Relaxed structures: Hg0.3125Zn0.375Cd0.3125S0.375Se0.5Te0.125/Hg0.125Zn0.5Cd0.375Se on InP(001)

Each layer is strained to the substrate's lattice, and an alloy is one quasirandom cell.

A superlattice of the two layers (Cd13Hg11S8Se38Te2Zn24), relaxed in r2SCAN:
96
Lattice="8.3226 0 0 0 8.3226 0 0 0 35.4119" pbc="T T T"
Hg 8.32 8.299 0.644
Hg 0.06 4.19 0.668
Zn 4.079 4.186 0.738
Zn 4.135 8.309 0.679
Se 6.148 4.028 2.098
S 2.186 4.272 2.132
Se 6.134 0.146 2.151
Se 2.179 8.214 2.173
Zn 2.114 6.155 3.515
Cd 2.054 2.153 3.578
Hg 6.28 6.226 3.585
Zn 6.276 2.123 3.658
S 8.227 2.155 4.988
Se 0.177 6.201 5.046
Se 4.036 6.163 5.024
Se 4.255 2.152 5.065
Cd 0.018 0.106 6.503
Cd 4.183 8.291 6.514
Hg 0.051 4.124 6.759
Cd 4.121 4.195 6.757
Se 6.252 8.301 8.125
S 6.223 4.174 8.167
Te 2.116 0.007 8.36
S 2.139 4.179 8.394
Cd 5.987 2.119 9.646
Zn 2.275 2.251 9.737
Zn 2.059 6.094 9.81
Hg 6.26 6.2 9.782
Te 0.052 2.145 11.076
S 0.124 6.15 11.125
S 4.027 2.138 11.316
Se 4.063 6.226 11.315
Zn 4.1 0.09 12.606
Hg 0.048 8.207 12.64
Zn 4.073 4.12 12.673
Hg 0.04 4.227 12.879
Se 6.112 0.161 14.081
Se 6.055 4.07 14.153
S 2.254 4.26 14.177
Se 2.216 8.222 14.185
Zn 2.178 6.162 15.532
Cd 2.067 2.14 15.609
Zn 6.231 2.108 15.633
Hg 6.109 6.318 15.606
Se 0.125 6.112 16.903
S 8.198 2.189 16.951
Se 4.25 2.064 17.137
Se 3.989 6.232 17.18
Zn 0.001 4.097 18.33
Hg 0.042 0.008 18.396
Zn 4.139 4.134 18.49
Zn 4.129 8.32 18.496
Se 6.268 4.25 19.737
Se 2.038 4.106 19.817
Se 6.139 8.221 19.884
Se 2.187 0.015 19.992
Zn 2.094 6.166 21.226
Zn 6.222 6.188 21.245
Zn 2.102 2.118 21.302
Cd 6.217 2.125 21.315
Se 4.15 6.083 22.639
Se 0.005 6.222 22.553
Se 0.121 2.071 22.728
Se 4.036 2.197 22.817
Zn 4.125 4.196 24.243
Hg 4.114 8.235 24.216
Cd 0.053 4.208 24.269
Cd 0.057 8.246 24.251
Se 6.127 4.172 25.663
Se 6.256 0 25.81
Se 2.213 4.294 25.804
Se 2.076 8.207 25.957
Cd 2.123 2.137 27.35
Cd 6.202 2.136 27.353
Zn 2.123 6.205 27.37
Cd 6.203 6.2 27.366
Se 0.118 6.091 28.794
Se 0.003 2.218 28.927
Se 4.048 6.236 28.907
Se 4.162 2.085 29.034
Zn 4.132 4.199 30.324
Hg 0.057 8.27 30.341
Zn 4.131 8.284 30.306
Zn 0.057 4.198 30.368
Se 6.228 4.29 31.639
Se 6.107 8.211 31.748
Se 2.125 4.178 31.779
Se 2.241 8.314 31.871
Zn 2.171 2.106 33.164
Cd 6.142 2.126 33.165
Zn 2.168 6.223 33.208
Zn 6.162 6.215 33.167
Se 8.317 6.239 34.391
Se 0.114 2.091 34.462
Se 4.181 6.223 34.698
Se 4.032 2.108 34.774
